Relaxed crystal structures

Zn3In2O6 (R3m), relaxed in PBE:
{"group": "R3m", "cell": {"a": 3.451, "c": 42.379}, "sites": [["Zn", "3a", 0, 0, 0], ["Zn", "3a", 0, 0, 0.1312], ["Zn", "3a", 0, 0, 0.5241], ["In", "3a", 0, 0, 0.262], ["In", "3a", 0, 0, 0.3991], ["O", "3a", 0, 0, 0.067], ["O", "3a", 0, 0, 0.1783], ["O", "3a", 0, 0, 0.3471], ["O", "3a", 0, 0, 0.4517], ["O", "3a", 0, 0, 0.5711], ["O", "3a", 0, 0, 0.9536]]}

Zn3PI3 (R3m), relaxed in PBE:
{"group": "R3m", "cell": {"a": 8.513, "c": 10.495}, "sites": [["Zn", "9b", 0.1332, 0.2664, 0.3333], ["P", "3a", 0, 0, 0.2214], ["I", "9b", 0.1685, 0.337, 0.5871]]}

Zn3SeS2 (R3m), relaxed in r2SCAN:
{"group": "R3m", "cell": {"a": 3.872, "c": 28.569}, "sites": [["Zn", "3a", 0, 0, 0], ["Zn", "3a", 0, 0, 0.7842], ["Zn", "3a", 0, 0, 0.2254], ["Se", "3a", 0, 0, 0.0858], ["S", "3a", 0, 0, 0.8659], ["S", "3a", 0, 0, 0.3074]]}

ZnTe (R3m), relaxed in r2SCAN:
{"group": "R3m", "cell": {"a": 4.315, "c": 31.893}, "sites": [["Zn", "3a", 0, 0, 0], ["Zn", "3a", 0, 0, 0.7775], ["Zn", "3a", 0, 0, 0.2222], ["Te", "3a", 0, 0, 0.0829], ["Te", "3a", 0, 0, 0.8608], ["Te", "3a", 0, 0, 0.3054]]}

Mg4ZnTe5 (R3m), relaxed in r2SCAN:
{"group": "R3m", "cell": {"a": 4.519, "c": 55.535}, "sites": [["Mg", "3a", 0, 0, 0], ["Mg", "3a", 0, 0, 0.4011], ["Mg", "3a", 0, 0, 0.8023], ["Mg", "3a", 0, 0, 0.5367], ["Zn", "3a", 0, 0, 0.2683], ["Te", "3a", 0, 0, 0.0504], ["Te", "3a", 0, 0, 0.4515], ["Te", "3a", 0, 0, 0.8527], ["Te", "3a", 0, 0, 0.5872], ["Te", "3a", 0, 0, 0.3161]]}

Pb2ZnWO6 (R3m), relaxed in r2SCAN:
{"group": "R3m", "cell": {"a": 5.689, "c": 14.049}, "sites": [["W", "3a", 0, 0, 0.012], ["Zn", "3a", 0, 0, 0.5211], ["Pb", "3a", 0, 0, 0.2807], ["Pb", "3a", 0, 0, 0.7855], ["O", "9b", 0.1631, 0.3262, 0.0802], ["O", "9b", 0.8461, 0.6922, 0.9206]]}

Pb2ZnTeO6 (R3m), relaxed in r2SCAN:
{"group": "R3m", "cell": {"a": 5.68, "c": 14.004}, "sites": [["Te", "3a", 0, 0, 0.005], ["Zn", "3a", 0, 0, 0.5136], ["Pb", "3a", 0, 0, 0.275], ["Pb", "3a", 0, 0, 0.774], ["O", "9b", 0.1645, 0.329, 0.0787], ["O", "9b", 0.845, 0.69, 0.9188]]}

Pb2ZnMoO6 (R3m), relaxed in r2SCAN:
{"group": "R3m", "cell": {"a": 5.69, "c": 14.045}, "sites": [["Mo", "3a", 0, 0, 0.0165], ["Zn", "3a", 0, 0, 0.5262], ["Pb", "3a", 0, 0, 0.2831], ["Pb", "3a", 0, 0, 0.7908], ["O", "9b", 0.1629, 0.3258, 0.082], ["O", "9b", 0.8464, 0.6928, 0.9223]]}

Zn3AlPS3 (R3m), relaxed in PBE:
{"group": "R3m", "cell": {"a": 7.731, "c": 9.449}, "sites": [["Al", "3a", 0, 0, 0.003], ["Zn", "9b", 0.1617, 0.3234, 0.3304], ["P", "3a", 0, 0, 0.2478], ["S", "9b", 0.1704, 0.3408, 0.584]]}

Zn2AlPS2 (R3m), relaxed in PBE:
{"group": "R3m", "cell": {"a": 3.865, "c": 28.409}, "sites": [["Zn", "3a", 0, 0, 0], ["Zn", "3a", 0, 0, 0.7782], ["Al", "3a", 0, 0, 0.2214], ["S", "3a", 0, 0, 0.0814], ["P", "3a", 0, 0, 0.8617], ["S", "3a", 0, 0, 0.3042]]}

ZnAlPS (R3m), relaxed in PBE:
{"group": "R3m", "cell": {"a": 3.876, "c": 18.91}, "sites": [["Zn", "3a", 0, 0, 0], ["P", "3a", 0, 0, 0.1243], ["Al", "3a", 0, 0, 0.4976], ["S", "3a", 0, 0, 0.6205]]}

ZnAlPS (R3m), relaxed in r2SCAN:
{"group": "R3m", "cell": {"a": 3.843, "c": 37.622}, "sites": [["Zn", "3a", 0, 0, 0], ["P", "3a", 0, 0, 0.0621], ["Al", "3a", 0, 0, 0.4155], ["S", "3a", 0, 0, 0.4768], ["Zn", "3a", 0, 0, 0.8331], ["P", "3a", 0, 0, 0.8951], ["Al", "3a", 0, 0, 0.2486], ["S", "3a", 0, 0, 0.3101]]}
